Relaxed structures from a DFT study of these cases:
- the reaction [C4H9O3P]H* + Ru(EtCp)2 → [C4H9O3P]Ru(EtCp)* + EtCpH (Ru(EtCp)2 = bis(ethylcyclopentadienyl)ruthenium) at a full inhibitor layer of butylphosphonic acid (bound by BuPO3H2 + OH* → PC4H10O3* + H2O; 3.4 per nm²), less one molecule per cell, on amorphous SiO2 with 4.1 OH per nm²
- bis(ethylcyclopentadienyl)ruthenium adsorbed on a full inhibitor layer of butylphosphonic acid (bound by BuPO3H2 + OH* → PC4H10O3* + H2O; 3.4 per nm²), less one molecule per cell, on amorphous SiO2 with 4.1 OH per nm²
- the reaction O-H* + Ru(EtCp)2 → O-Ru(EtCp)* + EtCpH (Ru(EtCp)2 = bis(ethylcyclopentadienyl)ruthenium) at a full inhibitor layer of butylphosphonic acid (bound by BuPO3H2 + OH* → PC4H10O3* + H2O; 3.4 per nm²), less one molecule per cell, on amorphous SiO2 with 4.1 OH per nm²
- the reaction [C4H9O3P]H* + Ru(EtCp)2 → [C4H9O3P]Ru(EtCp)* + EtCpH (Ru(EtCp)2 = bis(ethylcyclopentadienyl)ruthenium) at a full inhibitor layer of butylphosphonic acid (bound by BuPO3H2 + OH* → PC4H10O3* + H2O; 3.4 per nm²) on amorphous SiO2 with 4.1 OH per nm²
- bis(ethylcyclopentadienyl)ruthenium adsorbed on a full inhibitor layer of butylphosphonic acid (bound by BuPO3H2 + OH* → PC4H10O3* + H2O; 3.4 per nm²) on amorphous SiO2 with 4.1 OH per nm²
- the reaction O-H* + Ru(EtCp)2 → O-Ru(EtCp)* + EtCpH (Ru(EtCp)2 = bis(ethylcyclopentadienyl)ruthenium) at a full inhibitor layer of butylphosphonic acid (bound by BuPO3H2 + OH* → PC4H10O3* + H2O; 3.4 per nm²) on amorphous SiO2 with 4.1 OH per nm²

They can include metastable forms and reference structures, such as a clean host or a free molecule. Learned potentials proposed many of the starting structures, and made any amorphous part.

A slab (C34H75O70P5RuSi29), relaxed in r2SCAN+rVV10 with the first 34 atoms held:
214
Lattice="12.0481 0 0 -0.1842 12.0409 0 0 0 32.5" pbc="T T F"
H 6.495 8.504 6
H 1.397 2.37 6.221
H 5.891 4.253 6.189
H 11.44 11.547 6.236
O 0.269 11.591 6.618
O 0.771 2.226 6.933
O 8.161 3.645 7.092
H 10.633 4.226 7.212
Si 6.606 3.958 7.436
Si 6.571 8.685 7.449
Si 0.771 0.764 7.654
O 7.192 10.182 7.744
H 2.94 4.14 7.884
Si 9.444 3.98 8.027
O 5.941 2.668 8.148
O 7.549 7.546 8.092
O 5.076 8.57 8.086
O 2.237 0.405 8.21
O 6.488 5.182 8.481
O 9.145 0.083 8.704
O 11.695 0.874 8.784
O 9.067 5.368 8.81
O 3.884 10.753 8.875
O 9.703 2.679 8.951
Si 7.654 6.183 8.968
Si 7.948 10.878 9.001
Si 3.326 0.06 9.347
Si 10.2 1.178 9.301
Si 4.285 9.267 9.312
O 8.806 9.659 9.647
O 2.968 8.441 9.835
O 6.863 11.426 10.101
O 5.329 9.28 10.562
O 2.308 11.819 10.685
Si 2.997 4.302 9.328
O 3.004 5.897 9.464
O 4.471 1.164 9.661
Si 5.351 2.523 9.66
O 4.363 3.746 9.987
O 1.782 3.61 10.147
O 7.309 6.466 10.515
Si 2.852 7.026 10.577
O 6.512 2.659 10.796
O 10.308 1.089 10.902
Si 9.191 9.484 11.218
O 1.407 6.809 11.283
O 11.712 3.257 11.532
O 10.668 10.037 11.476
O 4.135 7.036 11.578
Si 1.277 3.316 11.662
O 9.015 7.971 11.745
Si 7.094 11.481 11.717
O 9.02 3.171 11.779
Si 10.433 2.353 11.922
Si 4.99 8.387 11.918
Si 7.579 2.456 11.997
Si 7.689 7.059 11.96
Si 1.997 0.31 12.122
O 7.885 0.879 12.064
O 8.176 10.368 12.102
O 1.979 1.943 12.204
O 0.297 11.876 12.297
O 6.425 7.934 12.528
O 1.647 4.582 12.639
Si 1.127 6.122 12.728
Si 11.428 10.648 12.761
O 5.873 11.266 12.767
O 4.001 9.246 12.872
O 8.066 5.869 12.974
O 0.316 9.414 13.233
O 11.63 6.17 13.262
O 2.71 11.603 13.254
O 10.726 1.802 13.391
O 7.023 2.838 13.489
H 5.564 4.404 13.532
O 5.292 5.303 13.779
O 1.867 7.159 13.755
Si 3.342 10.272 13.942
O 10.421 11.256 13.886
Si 1.099 8.501 14.309
Si 5.889 11.356 14.409
Si 10.255 0.705 14.475
Si 8.488 5.575 14.505
O 8.698 1.018 14.735
O 9.196 4.148 14.679
H 4.318 7.471 14.715
Si 7.36 1.915 14.83
Si 11.234 6.529 14.809
O 6.151 0.837 14.884
O 9.619 6.713 14.943
O 2.27 9.464 14.866
O 4.504 10.743 14.947
O 7.097 10.448 14.999
P 5.569 5.583 15.319
O -0.077 7.919 15.277
O 7.153 5.771 15.432
H 9.538 4.003 15.615
C 4.835 7.189 15.635
H 8.789 8.118 15.693
O 11.133 1.047 15.787
O 11.813 5.347 15.752
H 5.641 7.908 15.799
H 1.056 11.416 15.896
O 7.311 2.798 16.174
O 5.041 4.525 16.194
O 8.016 8.469 16.173
P 7.864 10.027 16.324
H 11.734 10.434 16.43
O 9.157 10.744 16.44
H 3.077 6.403 16.608
C 3.838 7.167 16.803
H 3.324 8.134 16.815
C 0.436 11.16 16.762
H 4.942 3.133 17.081
O 10.114 4.12 17.136
P 11.754 0.6 17.171
P 11.39 4.879 17.235
H 3.174 11.395 17.169
H 5.869 9.611 17.541
O 5.261 2.337 17.576
H 1.567 9.564 17.64
H 9.725 11.704 17.631
O 0.555 1.666 17.75
P 6.831 2.382 17.663
H 10.506 7.023 17.699
C 6.79 10.173 17.729
H 0.533 3.087 17.763
O 0.562 4.131 17.795
H 6.545 11.234 17.84
H 0.2 6.95 17.948
C 1.311 10.602 17.887
H 7.04 4.699 18.032
O 10.569 0.236 18.114
O 7.394 1.091 18.089
H 5.054 6.004 18.149
C 11.308 6.421 18.144
C 2.594 11.4 18.099
C 4.451 6.915 18.178
H 2.532 0.404 18.294
H 5.133 7.735 18.434
C 7.303 3.814 18.621
H 8.393 3.793 18.687
H 0.738 10.558 18.82
H 7.745 8.595 18.867
H 2.736 5.911 19.034
C 7.531 9.665 18.976
H 3.743 9.816 19.037
H 8.501 10.171 19.045
C 3.378 6.769 19.25
C 3.44 10.849 19.234
H 2.746 7.66 19.302
H 4.344 11.443 19.369
C 11.088 6.285 19.648
H 10.146 5.761 19.842
H 5.566 3.89 19.91
H 10.288 8.271 19.859
H 0.755 0.637 20.002
H 8.748 0.723 20.015
C 6.658 3.867 20.005
H 2.197 2.553 20.06
H 10.175 2.985 20.115
H 11.886 5.671 20.077
H -0.028 8.162 20.114
H 6.84 5.998 20.249
H 3.819 6.62 20.238
H 5.804 9.402 20.241
H 2.886 10.857 20.177
C 11.07 7.655 20.321
C 6.779 9.901 20.279
H 6.577 10.971 20.386
H 6.91 2.96 20.564
H 0.711 3.334 20.578
C 7.131 5.087 20.789
H 8.227 5.08 20.816
H 11.281 10.476 20.812
C 8.998 1.26 20.917
C 1.74 3.121 20.873
C 0.567 0.345 21.024
C 9.741 2.48 20.968
H 2.28 4.066 20.959
H 7.775 8.318 21.375
C 7.578 9.39 21.47
H 8.543 9.902 21.541
C 11.717 11.225 21.456
C 10.844 7.58 21.822
H 9.879 7.122 22.05
Ru 10.817 0.961 22.074
C 0.952 1.101 22.179
C 1.778 2.35 22.188
H 11.33 4.402 22.18
H 5.498 5.113 22.217
C 6.591 5.12 22.21
C 8.642 0.913 22.256
C 9.848 2.897 22.337
H 11.619 6.981 22.307
H 10.856 8.572 22.273
H 2.817 2.082 22.419
H 7.046 9.548 22.41
H 8.083 0.041 22.56
H 9.767 4.979 22.71
H 6.922 6.012 22.746
H 6.932 4.245 22.769
C 10.483 4.157 22.829
C 11.651 11.257 22.885
H 1.443 2.991 23.009
C 9.166 1.916 23.13
C 0.461 0.397 23.327
H 11.172 10.528 23.522
H 9.07 1.928 24.205
C 10.936 4.105 24.282
H 0.584 0.709 24.354
H 11.607 3.26 24.446
H 11.458 5.022 24.56
H 10.087 3.992 24.957

A slab (C34H75O70P5RuSi29), relaxed in r2SCAN+rVV10 with the first 34 atoms held:
214
Lattice="12.0481 0 0 -0.1842 12.0409 0 0 0 32.5" pbc="T T F"
H 6.495 8.504 6
H 1.397 2.37 6.221
H 5.891 4.253 6.189
H 11.44 11.547 6.236
O 0.269 11.591 6.618
O 0.771 2.226 6.933
O 8.161 3.645 7.092
H 10.633 4.226 7.212
Si 6.606 3.958 7.436
Si 6.571 8.685 7.449
Si 0.771 0.764 7.654
O 7.192 10.182 7.744
H 2.94 4.14 7.884
Si 9.444 3.98 8.027
O 5.941 2.668 8.148
O 7.549 7.546 8.092
O 5.076 8.57 8.086
O 2.237 0.405 8.21
O 6.488 5.182 8.481
O 9.145 0.083 8.704
O 11.695 0.874 8.784
O 9.067 5.368 8.81
O 3.884 10.753 8.875
O 9.703 2.679 8.951
Si 7.654 6.183 8.968
Si 7.948 10.878 9.001
Si 3.326 0.06 9.347
Si 10.2 1.178 9.301
Si 4.285 9.267 9.312
O 8.806 9.659 9.647
O 2.968 8.441 9.835
O 6.863 11.426 10.101
O 5.329 9.28 10.562
O 2.308 11.819 10.685
Si 3.005 4.3 9.333
O 3.008 5.895 9.49
O 4.47 1.163 9.66
Si 5.359 2.517 9.665
O 4.372 3.744 9.985
O 1.789 3.612 10.156
O 7.305 6.469 10.51
Si 2.856 7.033 10.593
O 6.521 2.634 10.798
O 10.318 1.087 10.901
Si 9.197 9.478 11.215
O 1.412 6.83 11.309
O 11.711 3.263 11.534
O 10.679 10.019 11.475
O 4.134 7.045 11.61
Si 1.276 3.316 11.667
O 9.03 7.961 11.737
Si 7.107 11.483 11.714
O 9.025 3.173 11.77
Si 10.433 2.355 11.916
Si 7.683 7.078 11.946
Si 4.992 8.408 11.93
Si 7.585 2.45 12.009
Si 1.992 0.306 12.124
O 7.914 0.871 12.069
O 8.183 10.363 12.097
O 1.968 1.939 12.208
O 0.293 11.866 12.3
O 6.445 7.984 12.496
O 1.633 4.589 12.647
Si 1.113 6.126 12.74
Si 11.43 10.635 12.762
O 5.874 11.274 12.752
O 3.988 9.257 12.877
O 7.996 5.886 12.98
O 0.326 9.406 13.242
O 11.617 6.197 13.272
O 2.695 11.599 13.263
O 10.727 1.801 13.387
O 7.072 2.814 13.504
O 1.874 7.141 13.791
O 10.405 11.236 13.881
Si 3.338 10.277 13.956
H 4.088 6.577 14.303
Si 1.103 8.502 14.33
Si 5.897 11.353 14.392
Si 10.274 0.697 14.466
Si 8.432 5.628 14.507
O 4.962 6.836 14.632
O 9.124 4.203 14.712
O 8.739 1.033 14.802
Si 7.381 1.92 14.843
Si 11.192 6.561 14.812
O 6.19 0.82 14.901
O 9.578 6.768 14.923
O 2.271 9.465 14.895
O 7.11 10.417 14.95
O 4.507 10.761 14.945
O -0.084 7.928 15.292
O 4.99 4.431 15.457
O 7.124 5.901 15.452
H 9.464 4.049 15.649
O 11.23 0.957 15.746
P 5.565 5.778 15.658
O 11.741 5.37 15.764
H 8.675 8.155 15.81
O 7.317 2.789 16.206
O 7.916 8.487 16.321
P 7.705 10.049 16.378
H 1.052 11.161 16.53
H 11.49 10.428 16.603
O 8.958 10.792 16.644
H 4.988 3.387 16.693
H 3.178 6.722 16.783
O 10.05 4.096 17.129
C 0.155 11.055 17.149
P 11.63 0.635 17.24
P 11.314 4.875 17.232
C 5.277 6.468 17.276
H 5.672 7.487 17.262
H 5.568 9.585 17.268
O 5.158 2.773 17.464
H 6.064 11.276 17.484
P 6.681 2.424 17.638
C 3.788 6.433 17.646
H 10.502 7.065 17.606
C 6.397 10.236 17.563
H 9.475 11.961 17.659
O 0.497 1.671 17.775
H 0.461 3.085 17.776
O 0.493 4.135 17.786
H 3.507 5.405 17.895
H 5.87 5.907 18.002
O 10.312 0.554 18.071
O 6.924 1.038 18.066
C 11.171 6.4 18.166
H 0.11 6.876 18.165
H 7.435 4.6 18.267
H 0.71 9.356 18.328
H 3.579 8.405 18.488
C 0.499 10.419 18.499
H 2.581 10.952 18.584
C 7.406 3.619 18.752
C 3.463 7.364 18.814
H 8.448 3.318 18.887
H 2.504 2.612 18.992
C 6.853 9.983 19.001
H 2.402 7.244 19.065
H 7.122 8.928 19.136
H 11.664 10.446 19.147
H 7.756 10.571 19.197
C 1.69 11.05 19.216
H 1.707 0.083 19.345
H 9.666 5.737 19.552
C 10.641 6.234 19.589
H 9.951 8.27 19.631
H 10.773 2.773 19.815
H 4.85 9.849 19.779
H 5.599 3.884 19.922
H 1.843 5.046 19.912
H 5.364 7.344 19.868
H 5.567 11.451 19.864
C 2.626 2.962 20.005
C 5.778 10.386 20.004
C 6.661 3.666 20.086
C 4.313 7.108 20.051
H 11.31 5.578 20.157
C 10.508 7.587 20.285
H 4.25 6.061 20.355
H 11.505 8.028 20.404
C 2.282 4.256 20.501
H 2.093 9.323 20.474
H 11.752 0.392 20.551
H 6.698 2.676 20.553
H 7.197 5.688 20.559
C 1.933 10.401 20.572
C 11.09 2.506 20.813
H 3.987 7.725 20.891
H 3.505 1.186 21.042
C 7.257 4.699 21.032
C 3.15 2.204 21.093
H 2.808 10.822 21.07
C 11.614 1.24 21.204
H 8.323 4.488 21.17
H 1.075 10.548 21.233
H 1.599 6.898 21.407
C 6.2 10.112 21.44
Ru 1.085 2.772 21.548
H 8.792 7.132 21.53
C 9.813 7.504 21.637
H 6.407 9.049 21.595
H 7.106 10.667 21.692
C 2.596 4.311 21.901
C 11.072 3.341 21.973
H 10.714 4.359 22.021
H 9.762 8.484 22.116
H 5.423 10.405 22.149
C 3.133 3.032 22.257
H 5.49 4.927 22.263
H 10.341 6.831 22.316
C 6.558 4.731 22.383
H 0.429 5.986 22.359
C 1.399 6.484 22.399
C 11.92 1.294 22.599
C 2.48 5.494 22.811
H 3.447 6.013 22.846
H 6.657 3.769 22.892
H 6.976 5.5 23.036
C 11.584 2.6 23.086
H 1.336 7.319 23.098
H 0.287 0.488 23.185
H 3.48 2.752 23.241
H 2.292 5.138 23.829
C 11.646 3.097 24.496
H 11.77 4.185 24.475
H 1.675 2.643 24.882
H 10.676 2.914 24.975
C 0.7 2.467 25.338
H 0.564 1.388 25.426
H 0.707 2.882 26.347

A slab (C34H75O70P5RuSi29), relaxed in r2SCAN+rVV10 with the first 34 atoms held:
214
Lattice="12.0481 0 0 -0.1842 12.0409 0 0 0 32.5" pbc="T T F"
H 6.495 8.504 6
H 1.397 2.37 6.221
H 5.891 4.253 6.189
H 11.44 11.547 6.236
O 0.269 11.591 6.618
O 0.771 2.226 6.933
O 8.161 3.645 7.092
H 10.633 4.226 7.212
Si 6.606 3.958 7.436
Si 6.571 8.685 7.449
Si 0.771 0.764 7.654
O 7.192 10.182 7.744
H 2.94 4.14 7.884
Si 9.444 3.98 8.027
O 5.941 2.668 8.148
O 7.549 7.546 8.092
O 5.076 8.57 8.086
O 2.237 0.405 8.21
O 6.488 5.182 8.481
O 9.145 0.083 8.704
O 11.695 0.874 8.784
O 9.067 5.368 8.81
O 3.884 10.753 8.875
O 9.703 2.679 8.951
Si 7.654 6.183 8.968
Si 7.948 10.878 9.001
Si 3.326 0.06 9.347
Si 10.2 1.178 9.301
Si 4.285 9.267 9.312
O 8.806 9.659 9.647
O 2.968 8.441 9.835
O 6.863 11.426 10.101
O 5.329 9.28 10.562
O 2.308 11.819 10.685
Si 2.994 4.299 9.331
O 2.997 5.894 9.47
O 4.471 1.165 9.663
Si 5.354 2.523 9.662
O 4.361 3.745 9.989
O 1.781 3.611 10.161
O 7.307 6.471 10.512
Si 2.851 7.028 10.579
O 6.52 2.668 10.792
O 10.324 1.086 10.9
Si 9.196 9.485 11.217
O 1.409 6.815 11.294
O 10.682 10.018 11.465
O 11.721 3.25 11.572
O 4.137 7.033 11.58
Si 1.284 3.313 11.678
O 9.02 7.972 11.744
Si 7.103 11.49 11.712
O 9.041 3.166 11.781
Si 10.443 2.332 11.942
Si 4.989 8.39 11.925
O 7.905 0.885 12.033
Si 7.592 2.461 11.99
Si 7.686 7.072 11.954
Si 2.004 0.306 12.125
O 8.184 10.376 12.099
O 1.992 1.941 12.217
O 0.305 11.867 12.286
O 6.434 7.958 12.516
O 1.662 4.59 12.65
Si 1.123 6.129 12.736
Si 11.459 10.62 12.743
O 5.871 11.305 12.758
O 4.008 9.242 12.893
O 8.037 5.88 12.974
O 0.368 9.395 13.198
O 11.624 6.189 13.261
O 2.711 11.595 13.258
O 10.737 1.748 13.401
O 7.061 2.814 13.491
H 4.543 5.106 13.754
O 1.873 7.146 13.776
O 10.461 11.196 13.888
Si 3.345 10.272 13.957
O 5.115 5.807 14.089
Si 1.114 8.501 14.315
Si 5.901 11.357 14.4
Si 10.267 0.633 14.476
Si 8.512 5.561 14.478
O 9.282 4.163 14.582
O 8.704 0.939 14.685
Si 7.406 1.886 14.797
Si 11.221 6.555 14.807
O 6.186 0.826 14.937
O 2.273 9.469 14.894
O 7.103 10.402 14.927
O 9.604 6.726 14.951
O 4.509 10.763 14.951
O -0.082 7.941 15.273
H 9.631 3.96 15.5
O 7.209 5.692 15.457
P 5.635 5.51 15.563
O 11.819 5.374 15.742
O 11.11 0.982 15.807
H 8.679 8.122 15.869
H 5.248 7.811 15.984
O 7.518 2.783 16.142
O 5.171 4.205 16.068
H 2.996 6.799 16.318
O 7.924 8.514 16.345
P 7.85 10.097 16.308
O 9.157 10.765 16.39
H 0.995 11.09 16.514
C 5.138 6.894 16.572
H 11.384 10.475 16.677
O 10.212 3.934 17.031
C 3.723 6.732 17.134
P 11.717 0.695 17.23
H 5.199 2.709 17.235
P 11.43 4.782 17.183
C 0.115 11.065 17.165
H 5.879 6.952 17.375
H 5.769 9.861 17.411
H 6.366 11.521 17.429
O 0.772 1.666 17.499
H 0.67 3.012 17.621
H 3.62 5.728 17.557
C 6.659 10.477 17.58
O 5.722 2.046 17.736
P 7.25 2.436 17.668
O 0.641 4.09 17.708
H 10.309 6.776 17.755
H 3.448 8.776 17.789
H -0.003 6.914 17.998
H 9.626 0.983 18.101
O 8.087 1.315 18.153
H 6.608 4.619 18.232
C 11.183 6.26 18.173
C 3.406 7.766 18.214
O 10.593 0.762 18.291
H 8.373 4.43 18.252
H 0.617 9.377 18.376
H 2.369 7.616 18.538
C 0.468 10.454 18.523
H 2.578 10.87 18.537
H 2.714 2.548 18.631
C 7.43 3.973 18.557
C 7.194 10.309 19.001
H 8.151 10.829 19.091
H 5.356 7.937 19.183
H 7.382 9.248 19.204
H 11.653 10.549 19.192
C 1.711 11.036 19.189
H 1.798 0.08 19.291
C 4.328 7.657 19.423
C 3.022 2.894 19.605
H 2.364 5.023 19.604
C 10.989 6.031 19.67
H 10.194 5.294 19.838
H 4.341 6.63 19.798
H 6.108 11.947 19.839
H 9.723 7.747 19.926
H 5.224 10.431 19.859
H 11.173 2.895 20.011
C 6.213 10.873 20.023
C 7.368 3.749 20.07
C 2.838 4.208 20.131
H 11.902 5.598 20.093
H 11.423 8.073 20.178
H 4.004 8.307 20.237
H 6.521 3.1 20.322
H 8.274 3.226 20.394
C 10.636 7.337 20.376
H 3.944 1.07 20.508
H 6.27 5.529 20.542
H 8.007 5.759 20.515
H 2.017 9.319 20.483
H 0.064 0.482 20.643
C 3.658 2.106 20.607
C 1.952 10.408 20.556
C 7.219 5.063 20.829
C 11.625 2.63 20.955
H 2.875 10.771 21.014
H 2.173 6.769 21.228
H 1.132 10.639 21.241
C 0.087 1.344 21.289
Ru 1.724 2.797 21.368
C 3.364 4.245 21.466
C 6.661 10.626 21.456
H 7.638 11.078 21.641
H 6.745 9.555 21.661
C 3.87 2.936 21.75
C 10.444 7.186 21.878
C 11.823 3.479 22.085
H 4.396 5.975 22.143
H 9.689 6.43 22.108
H 11.521 4.513 22.165
H 5.956 11.048 22.175
C 7.265 4.868 22.337
C 2.29 6.401 22.251
H 10.124 8.125 22.332
C 3.464 5.438 22.365
H 11.375 6.886 22.364
H 1.365 5.893 22.525
C 0.605 1.4 22.618
H 8.21 4.413 22.644
H 4.344 2.635 22.673
H 6.458 4.207 22.663
H 7.158 5.815 22.87
H 2.423 7.268 22.901
C 0.414 2.728 23.122
H 1.056 0.579 23.154
H 3.558 5.09 23.399
H 0.878 4.314 24.445
C 0.714 3.233 24.498
H 2.805 2.689 24.56
H 11.872 3.093 25.125
C 1.907 2.562 25.167
H 1.74 1.491 25.294
H 2.091 2.988 26.154

A slab (C20H57O70P5Si29), relaxed in r2SCAN+rVV10 with the first 34 atoms held:
181
Lattice="12.0481 0 0 -0.1842 12.0409 0 0 0 30" pbc="T T F"
H 6.495 8.504 6
H 1.397 2.37 6.221
H 5.891 4.253 6.189
H 11.44 11.547 6.236
O 0.269 11.591 6.618
O 0.771 2.226 6.933
O 8.161 3.645 7.092
H 10.633 4.226 7.212
Si 6.606 3.958 7.436
Si 6.571 8.685 7.449
Si 0.771 0.764 7.654
O 7.192 10.182 7.744
H 2.94 4.14 7.884
Si 9.444 3.98 8.027
O 5.941 2.668 8.148
O 7.549 7.546 8.092
O 5.076 8.57 8.086
O 2.237 0.405 8.21
O 6.488 5.182 8.481
O 9.145 0.083 8.704
O 11.695 0.874 8.784
O 9.067 5.368 8.81
O 3.884 10.753 8.875
O 9.703 2.679 8.951
Si 7.654 6.183 8.968
Si 7.948 10.878 9.001
Si 3.326 0.06 9.346
Si 10.2 1.178 9.301
Si 4.285 9.267 9.312
O 8.806 9.659 9.647
O 2.968 8.441 9.835
O 6.863 11.426 10.101
O 5.329 9.28 10.562
O 2.308 11.819 10.685
Si 3.006 4.299 9.333
O 3.009 5.894 9.491
O 4.471 1.163 9.66
Si 5.359 2.517 9.664
O 4.372 3.744 9.985
O 1.79 3.608 10.154
O 7.305 6.47 10.509
Si 2.855 7.032 10.592
O 6.523 2.635 10.796
O 10.321 1.088 10.901
Si 9.196 9.478 11.216
O 1.41 6.826 11.307
O 11.714 3.264 11.537
O 10.675 10.023 11.483
O 4.133 7.046 11.611
Si 1.278 3.314 11.666
O 9.032 7.96 11.736
Si 7.105 11.484 11.714
O 9.026 3.173 11.767
Si 10.434 2.356 11.917
Si 7.684 7.079 11.945
Si 4.994 8.409 11.93
Si 7.587 2.449 12.005
Si 1.992 0.304 12.124
O 7.917 0.871 12.062
O 8.179 10.361 12.099
O 1.968 1.936 12.209
O 0.293 11.864 12.301
O 6.45 7.99 12.491
O 1.643 4.586 12.644
Si 1.116 6.121 12.739
Si 11.429 10.636 12.77
O 5.874 11.28 12.756
O 3.993 9.256 12.881
O 7.993 5.885 12.978
O 0.321 9.402 13.249
O 11.623 6.178 13.279
O 2.693 11.594 13.262
O 10.727 1.802 13.388
O 7.073 2.811 13.499
O 1.875 7.139 13.786
O 10.415 11.241 13.896
Si 3.336 10.274 13.958
H 4.124 6.517 14.199
Si 1.102 8.495 14.331
Si 5.89 11.36 14.396
Si 10.273 0.703 14.473
Si 8.438 5.608 14.5
O 4.992 6.771 14.547
O 9.133 4.183 14.688
O 8.731 1.021 14.792
Si 7.379 1.917 14.838
Si 11.199 6.541 14.819
O 6.179 0.828 14.903
O 9.583 6.745 14.924
O 2.27 9.459 14.896
O 4.501 10.763 14.948
O 7.101 10.428 14.96
O -0.08 7.913 15.294
O 5.015 4.361 15.36
O 7.127 5.861 15.453
H 9.472 4.028 15.629
P 5.562 5.714 15.59
O 11.21 0.988 15.763
O 11.746 5.357 15.782
H 8.682 8.141 15.764
O 7.331 2.779 16.207
O 7.912 8.462 16.266
P 7.704 10.02 16.372
H 3.149 6.788 16.543
H 1.022 11.186 16.493
H 4.998 3.359 16.64
H 11.461 10.453 16.58
O 8.957 10.757 16.655
O 10.027 4.072 17.097
C 0.136 11.069 17.125
P 11.279 4.863 17.24
C 5.172 6.38 17.199
H 5.541 9.599 17.22
P 11.61 0.646 17.255
H 5.592 7.389 17.252
O 5.164 2.797 17.449
C 3.653 6.379 17.426
H 3.305 5.347 17.533
P 6.683 2.433 17.637
H 10.388 7.025 17.596
C 6.411 10.157 17.582
H 6.145 11.22 17.63
H 9.464 11.942 17.668
O 0.471 1.676 17.811
H 0.431 3.086 17.817
O 0.443 4.14 17.846
H 5.68 5.774 17.953
O 10.29 0.542 18.082
O 6.911 1.052 18.089
H 0.01 6.905 18.128
H 7.469 4.611 18.194
C 11.09 6.394 18.154
H 0.681 9.345 18.272
H 3.494 8.251 18.473
C 0.503 10.411 18.458
H 2.598 10.89 18.476
C 3.24 7.198 18.646
C 7.405 3.657 18.727
H 2.15 7.158 18.735
H 8.436 3.342 18.908
H 7.105 8.613 18.938
C 6.861 9.682 18.966
H 11.691 10.459 19.135
C 1.73 11.01 19.136
H 7.78 10.208 19.245
H 1.778 0.046 19.26
H 9.61 5.761 19.577
C 10.596 6.233 19.588
H 9.918 8.27 19.696
H 4.857 9.472 19.716
H 5.571 4.027 19.811
C 3.867 6.714 19.945
H 4.956 6.799 19.924
C 6.619 3.797 20.031
C 5.796 9.943 20.024
H 11.261 5.558 20.138
H 3.616 5.665 20.125
H 5.602 11.019 20.065
C 10.521 7.581 20.3
H 11.525 8.017 20.341
H 7.207 5.83 20.391
H 2.147 9.279 20.38
C 2.003 10.358 20.484
H 6.616 2.837 20.558
H 3.517 7.296 20.799
C 7.195 4.877 20.938
H 2.897 10.769 20.955
H 8.242 4.644 21.158
H 1.164 10.513 21.168
H 6.382 8.343 21.369
C 6.206 9.422 21.394
H 8.905 7.135 21.675
C 9.94 7.482 21.703
H 7.128 9.899 21.735
H 5.374 5.29 22.041
H 5.435 9.614 22.142
C 6.419 5.039 22.236
H 9.952 8.451 22.205
H 10.509 6.78 22.316
H 6.433 4.113 22.816
H 6.841 5.829 22.86
